Relaxed surfaces of Ag2InGaTe4 (I-4)

Miller indices refer to the conventional cell with roughly a = 6.5 Å, c = 12.6 Å. A slab's termination, or an adsorbate's site, needn't be the most stable one. Unless it was free, the lattice is the bulk crystal's, which may come from another functional.

A (101) slab (6 Ag, 3 Ga, 3 In and 12 Te atoms), relaxed in r2SCAN+rVV10 with the first 12 atoms held:
24
Lattice="6.3982 0 0 -3.1991 6.9848 0 0 0 30.741" pbc="T T F"
Ga 0 1.295 11.466
Te -1.681 6.247 12.166
Ag 3.199 4.054 12.888
Te 4.845 1.92 13.496
Ag 0 6.814 14.31
Te 1.681 4.739 15.092
In 0 2.589 15.732
Te 1.553 0.381 16.484
Ga 3.199 5.349 17.153
Te 4.718 3.316 17.853
Ag 3.199 1.124 18.575
Te 1.646 5.975 19.184
Te -1.079 4.735 7.465
Ag 3.331 6.226 8.271
Ag 3.545 3.363 9.002
Te 4.761 0.784 9.453
In -0.12 5.521 9.939
Te 1.509 3.366 10.81
Ag -0.163 4.047 20.068
Te 1.517 1.852 20.664
In 3.218 6.538 21.454
Ga 3.593 2.223 22.12
Te -1.567 4.458 22.421
Te 4.557 0.263 23.396

A (101) slab (6 Ag, 3 Ga, 3 In and 12 Te atoms), relaxed in r2SCAN+rVV10 with the first 11 atoms held:
24
Lattice="6.3982 0 0 -3.1991 6.9848 0 0 0 30.6807" pbc="T T F"
Ag 3.199 2.76 12.105
Te 4.88 0.685 12.888
In 0 5.52 13.527
Te 1.553 3.311 14.28
Ga 0 1.295 14.949
Te -1.681 6.247 15.649
Ag 3.199 4.054 16.371
Te 4.845 1.92 16.98
Ag 0 6.814 17.793
Te 1.681 4.739 18.575
In 0 2.589 19.215
Te -1.557 3.59 7.263
Te 1.608 6.096 8.322
In 3.605 1.57 8.599
Ga -0.018 4.248 9.231
Te 1.374 2.126 10.1
Ag 3.001 6.832 10.572
Te -1.549 4.868 11.294
Te 1.526 0.337 19.936
Ga 3.122 5.338 20.709
Te 4.58 3.181 21.289
Ag 3.581 0.521 21.677
Ag 0.099 4.635 22.361
Te 2.207 6.044 23.027

A (110) slab (6 Ag, 3 Ga, 3 In and 12 Te atoms), relaxed in r2SCAN+rVV10 with the first 8 atoms held:
24
Lattice="7.6825 0 0 -2.3539 7.313 0 0 0 25.8254" pbc="T T F"
Te 5.319 4.552 11.724
Ag 0 0 11.814
In 2.664 3.657 11.814
Te 2.626 0.855 11.905
Ga 3.841 0 14.077
Te 6.322 0.88 14.052
Ag -1.177 3.657 14.077
Te 1.41 4.682 14.101
Te 2.696 0.806 6.747
Te 5.381 4.433 7.381
Ag 2.971 3.167 8.016
In -1.833 7.121 7.975
Ag 3.49 0.193 9.309
Te 6.285 0.958 9.603
Ga 6.514 3.585 9.569
Te 1.268 4.603 9.579
Te 2.612 0.98 16.18
In 5.347 7.225 16.315
Te 5.145 4.423 16.395
Ag 2.325 3.834 16.605
Ag 1.82 6.832 17.9
Ga -0.754 3.415 17.979
Te 6.512 0.923 18.638
Te 1.275 4.436 19.061

A (102) slab (10 Ag, 5 Ga, 5 In and 20 Te atoms), relaxed in r2SCAN+rVV10 with the first 8 atoms held:
40
Lattice="6.3982 0 0 0 17.8315 0 0 0 23.4951" pbc="T T F"
Te 1.646 6.432 11.656
Te 1.681 1.974 11.839
Ag 0 4.19 11.76
Ag 0 8.648 11.76
Te 1.518 10.956 11.775
Ga 0 13.106 11.76
Te 1.553 15.231 11.769
In 0 17.564 11.76
Te 1.749 15.662 6.902
Te 1.85 11.037 7.003
Te 1.53 1.956 7.058
Te 1.819 6.468 7.352
Ag 0.539 8.87 7.923
Ag 0.714 13.351 7.918
Ga 0.474 17.565 7.894
In 0.424 4.234 8.145
Ag 2.939 15.193 9.346
Ag 3.047 1.865 9.407
In 3.126 11.005 9.402
Te 4.812 17.519 9.434
Ga 3.246 6.56 9.549
Te 4.754 8.666 9.547
Te 4.912 13.195 9.585
Te 4.562 4.238 9.669
Te 4.803 13.237 13.87
Te 4.787 3.98 14.007
In 3.246 6.269 13.97
Te 4.724 8.711 13.968
Te 4.715 17.517 14.009
Ga 3.176 1.844 14.089
Ag 3.091 11.05 14.078
Ag 2.772 15.452 14.241
Ga 0.393 8.604 15.442
Ag 0.591 4.024 15.601
In 0.531 13.126 15.614
Ag 0.615 17.363 15.56
Te 1.949 1.818 16.313
Te 1.606 6.495 16.253
Te 1.58 10.658 16.421
Te 1.779 15.183 16.776
